Relaxed surfaces of PrNaTe2 (R-3m)

Miller indices refer to the conventional cell with roughly a = 4.5 Å, c = 22.3 Å. A slab's termination, or an adsorbate's site, needn't be the most stable one. Unless it was free, the lattice is the bulk crystal's, which may come from another functional.

A (10-14) slab (5 Na, 5 Pr and 10 Te atoms), relaxed in r2SCAN+rVV10:
20
Lattice="4.5479 0 0 0 9.1077 0 0 0 28.4748" pbc="T T F"
Te 0 4.619 7.643
Na 2.274 2.327 7.827
Te 0 9.007 7.8
Pr 2.274 6.732 8.005
Na 0 4.548 10.918
Pr 0 0.048 10.993
Te 2.274 2.266 11.043
Te 2.274 6.873 11.074
Te 0 0.026 14.206
Pr 2.274 2.271 14.237
Na 2.274 6.825 14.237
Te 0 4.516 14.269
Te 2.274 2.276 17.432
Te 2.274 6.777 17.401
Pr 0 4.494 17.482
Na 0 9.101 17.557
Pr 2.274 6.918 20.469
Na 2.274 2.215 20.648
Te 0 4.643 20.675
Te 0 9.031 20.832

A (0001) slab (4 Na, 4 Pr and 8 Te atoms), relaxed in r2SCAN+rVV10:
16
Lattice="4.5479 0 0 0 7.8772 0 0 0 30.4425" pbc="T T F"
Na 0 0.037 8.294
Te 0 2.666 9.68
Te 2.274 6.532 9.652
Pr 2.274 1.342 11.49
Pr 0 5.23 11.509
Te 2.274 3.951 13.333
Te 0 7.869 13.311
Na 0 2.599 15.228
Na 2.274 6.592 15.214
Te 2.274 1.321 17.131
Te 0 5.239 17.11
Pr 2.274 3.961 18.933
Pr 0 7.848 18.953
Te 0 2.658 20.791
Te 2.274 6.524 20.763
Na 2.274 1.276 22.149

A (10-17) slab (12 Na, 12 Pr and 24 Te atoms), relaxed in r2SCAN+rVV10:
48
Lattice="9.0958 0 0 -2.274 11.825 0 0 0 30.431" pbc="T T F"
Na -0.002 6.586 8.035
Te 2.278 4.647 8.426
Te 6.818 4.644 8.428
Pr 0.003 2.563 9.295
Pr 4.544 2.572 9.253
Te 2.282 0.421 9.486
Te 6.813 0.44 9.492
Na 2.304 10.233 10.336
Na 6.791 10.236 10.333
Te -0.001 7.931 10.822
Te 4.548 7.92 10.86
Pr 2.299 5.762 11.414
Pr 6.796 5.76 11.413
Te 0.001 3.601 12.177
Te 4.546 3.577 12.155
Na 2.267 1.29 12.675
Na 6.828 1.294 12.674
Te 6.825 10.948 13.412
Te 2.271 10.951 13.421
Pr 4.551 8.758 13.945
Pr -0.003 8.768 13.958
Te 2.267 6.599 14.519
Te 6.828 6.597 14.521
Na 0.003 4.382 15.221
Na 4.545 4.382 15.21
Te 2.28 2.164 15.912
Te 6.815 2.167 15.91
Pr 9.093 0.006 16.486
Pr 2.277 11.821 16.473
Te 0.003 9.638 17.01
Te 4.545 9.641 17.019
Na 2.281 7.474 17.756
Na 6.815 7.47 17.757
Te 0.002 5.187 18.276
Te 4.547 5.163 18.254
Pr 2.249 3.002 19.017
Pr 6.847 3.004 19.018
Te 0 0.844 19.571
Te 4.549 0.833 19.609
Na -0.03 10.356 20.095
Na 4.579 10.353 20.098
Te 2.266 8.343 20.945
Te 6.831 8.324 20.939
Pr 4.545 6.201 21.136
Pr 0.004 6.192 21.178
Te 2.27 4.117 22.005
Te 6.826 4.12 22.003
Na 4.55 2.178 22.396

A (1 0 -1 10) slab (7 Na, 7 Pr and 14 Te atoms), relaxed in r2SCAN+rVV10:
28
Lattice="4.5479 0 0 0 15.0909 0 0 0 29.0899" pbc="T T F"
Te 0 8.021 7.834
Pr 2.274 6.141 8.951
Na 0 13.541 9.03
Te 0 4.027 9.55
Te 2.274 11.669 9.619
Pr 0 9.57 10.501
Na 2.274 2.285 10.767
Te 0 0.043 11.625
Te 2.274 7.627 11.669
Na 0 5.462 12.528
Pr 2.274 13.005 12.556
Te 0 10.997 13.461
Te 2.274 3.445 13.684
Pr 0 1.385 14.545
Na 2.274 8.93 14.545
Te 2.274 14.415 15.406
Te 0 6.864 15.629
Pr 2.274 4.855 16.534
Na 0 12.399 16.562
Te 2.274 10.234 17.421
Te 0 2.727 17.465
Na 2.274 0.485 18.323
Pr 0 8.29 18.589
Te 2.274 6.191 19.471
Te 0 13.834 19.54
Na 0 4.32 20.06
Pr 2.274 11.719 20.139
Te 0 9.84 21.256
